Relaxed structures: Al2SSe2

Films of Al2SSe2 were cut with (010), (100) or (110) faces. Each has the bulk's composition, and bare surfaces. Indices refer to the conventional cell of the ordered crystal (Imm2). The in-plane lattice was held at the bulk's, and all atoms relaxed.

The (010) surface of Al2SSe2 (Imm2), 11.3 Å film, relaxed in HSE06:
10
Lattice="3.8311 0 0 0 5.6169 0 0 0 22.2455" pbc="T T F"
Se 0 1.701 5.657
Al 1.916 2.535 6.688
S 1.916 4.008 8.297
Se 0 1.262 10.111
Al 1.916 2.772 10.089
Se 1.916 4.071 12.135
Al 0 5.581 12.157
S 0 1.2 13.949
Al 0 5.343 15.558
Se 1.916 4.51 16.589

The (010) surface of Al2SSe2 (Imm2), 11.3 Å film, relaxed in PBEsol:
10
Lattice="3.8021 0 0 0 5.4983 0 0 0 22.2455" pbc="T T F"
Se 0 1.584 5.779
Al 1.901 2.476 6.793
S 1.901 4.025 8.341
Se 0 1.2 10.044
Al 1.901 2.735 10.106
Al 0 5.484 12.139
Se 1.901 3.949 12.201
S 0 1.275 13.904
Al 0 5.225 15.452
Se 1.901 4.333 16.467

The (010) surface of Al2SSe2 (Imm2), 11.3 Å film, relaxed in r2SCAN:
10
Lattice="3.8313 0 0 0 5.5764 0 0 0 22.2455" pbc="T T F"
Se 0 1.636 5.712
Al 1.916 2.501 6.713
S 1.916 4.012 8.289
Se 0 1.265 10.104
Al 1.916 2.777 10.084
Se 1.916 4.053 12.141
Al 0 5.565 12.162
S 0 1.223 13.956
Al 0 5.289 15.533
Se 1.916 4.424 16.534

The (100) surface of Al2SSe2 (Imm2), 11.4 Å film, relaxed in HSE06:
30
Lattice="11.4098 0 0 0 5.6169 0 0 0 22.5052" pbc="T T F"
S 5.705 3.314 5.639
Se 2.081 4.288 6.294
Se 9.329 4.288 6.294
Al 3.929 3.068 6.864
Al 7.481 3.068 6.864
Al 1.768 5.554 8.243
Al 9.642 5.554 8.243
S 0 1.222 8.342
Se 3.838 1.293 8.451
Se 7.572 1.293 8.451
S 5.705 4.04 10.038
Al 3.896 2.806 10.343
Al 7.514 2.806 10.343
Se 1.87 4.142 10.259
Se 9.54 4.142 10.259
Se 3.835 1.333 12.246
Se 7.575 1.333 12.246
Al 1.809 5.615 12.162
Al 9.601 5.615 12.162
S 0 1.231 12.467
Se 1.867 4.101 14.055
Se 9.543 4.101 14.055
S 5.705 4.031 14.164
Al 3.937 2.745 14.262
Al 7.473 2.745 14.262
Al 1.776 0.26 15.641
Al 9.634 0.26 15.641
Se 3.624 1.48 16.212
Se 7.786 1.48 16.212
S 0 0.506 16.866

The (100) surface of Al2SSe2 (Imm2), 11.4 Å film, relaxed in PBEsol:
30
Lattice="11.3079 0 0 0 5.4983 0 0 0 22.5052" pbc="T T F"
S 5.654 3.424 5.719
Se 1.966 4.143 6.333
Se 9.342 4.143 6.333
Al 3.89 3.05 6.939
Al 7.418 3.05 6.939
Al 1.732 5.443 8.271
Al 9.576 5.443 8.271
S 0 1.282 8.424
Se 3.856 1.2 8.457
Se 7.452 1.2 8.457
S 5.654 4.005 10.008
Al 3.869 2.726 10.348
Al 7.439 2.726 10.348
Se 1.796 3.986 10.264
Se 9.512 3.986 10.264
Se 3.858 1.237 12.242
Se 7.45 1.237 12.242
Al 1.785 5.475 12.157
Al 9.523 5.475 12.157
S 0 1.256 12.497
Se 1.798 3.949 14.049
Se 9.51 3.949 14.049
S 5.654 4.031 14.081
Al 3.922 2.694 14.234
Al 7.386 2.694 14.234
Al 1.764 0.301 15.566
Al 9.544 0.301 15.566
Se 3.688 1.394 16.173
Se 7.62 1.394 16.173
S 0 0.675 16.786

The (100) surface of Al2SSe2 (Imm2), 11.4 Å film, relaxed in r2SCAN:
30
Lattice="11.411 0 0 0 5.5764 0 0 0 22.5052" pbc="T T F"
S 5.705 3.343 5.657
Se 2.055 4.244 6.294
Se 9.356 4.244 6.294
Al 3.918 3.046 6.854
Al 7.493 3.046 6.854
Al 1.762 5.514 8.246
Al 9.649 5.514 8.246
S 0 1.232 8.343
Se 3.847 1.273 8.444
Se 7.564 1.273 8.444
S 5.705 4.03 10.081
Al 3.902 2.782 10.346
Al 7.509 2.782 10.346
Se 1.863 4.094 10.258
Se 9.548 4.094 10.258
Se 3.842 1.306 12.247
Se 7.569 1.306 12.247
Al 1.803 5.57 12.159
Al 9.608 5.57 12.159
S 0 1.242 12.424
Se 1.858 4.061 14.062
Se 9.553 4.061 14.062
S 5.705 4.021 14.162
Al 3.943 2.726 14.26
Al 7.467 2.726 14.26
Al 1.788 0.257 15.651
Al 9.623 0.257 15.651
Se 3.65 1.456 16.211
Se 7.761 1.456 16.211
S 0 0.555 16.848

The (110) surface of Al2SSe2 (Imm2), 10.8 Å film, relaxed in HSE06:
15
Lattice="6.6409 -0.0316 0 -2.3511 5.1012 0 0 0 22.6668" pbc="T T F"
Se 3.636 3.172 6.391
S 0.438 1.5 7.457
Al 2.58 1.538 7.593
Al 3.796 4.702 8.149
Se 3.847 0.065 8.998
Se -1.699 3.711 10.066
Al 3.81 1.671 10.825
S 1.719 2.111 11.333
Al 0.696 0.235 11.842
Se 5.074 0.648 12.601
Se -0.459 4.266 13.669
Al 5.041 2.183 14.518
Al 1.595 1.084 15.074
S 3.016 2.688 15.21
Se -0.332 1.343 16.276

The (110) surface of Al2SSe2 (Imm2), 10.8 Å film, relaxed in PBEsol:
15
Lattice="6.568 0.0001 0 -2.3015 4.9935 0 0 0 22.6668" pbc="T T F"
Se 3.65 3.113 6.402
S 0.393 1.551 7.5
Al 2.545 1.537 7.648
Al 3.777 4.639 8.172
Se 3.773 0.006 9.036
Se -1.589 3.6 10.051
Al 3.771 1.649 10.836
S 1.681 2.144 11.333
Al 0.699 0.233 11.831
Se 4.999 0.583 12.616
Se -0.355 4.157 13.631
Al 4.99 2.171 14.494
Al 1.58 1.092 15.019
S 2.967 2.737 15.167
Se -0.336 1.276 16.265

The (110) surface of Al2SSe2 (Imm2), 10.8 Å film, relaxed in r2SCAN:
15
Lattice="6.633 -0.013 0 -2.3341 5.0644 0 0 0 22.6668" pbc="T T F"
Se 3.658 3.167 6.381
S 0.447 1.515 7.469
Al 2.591 1.539 7.578
Al 3.817 4.69 8.147
Se 3.848 0.068 8.992
Se -1.671 3.678 10.065
Al 3.806 1.671 10.825
S 1.716 2.119 11.333
Al 0.699 0.239 11.842
Se 5.065 0.642 12.601
Se -0.444 4.23 13.674
Al 5.029 2.179 14.519
Al 1.589 1.076 15.089
S 2.999 2.692 15.198
Se -0.343 1.323 16.285
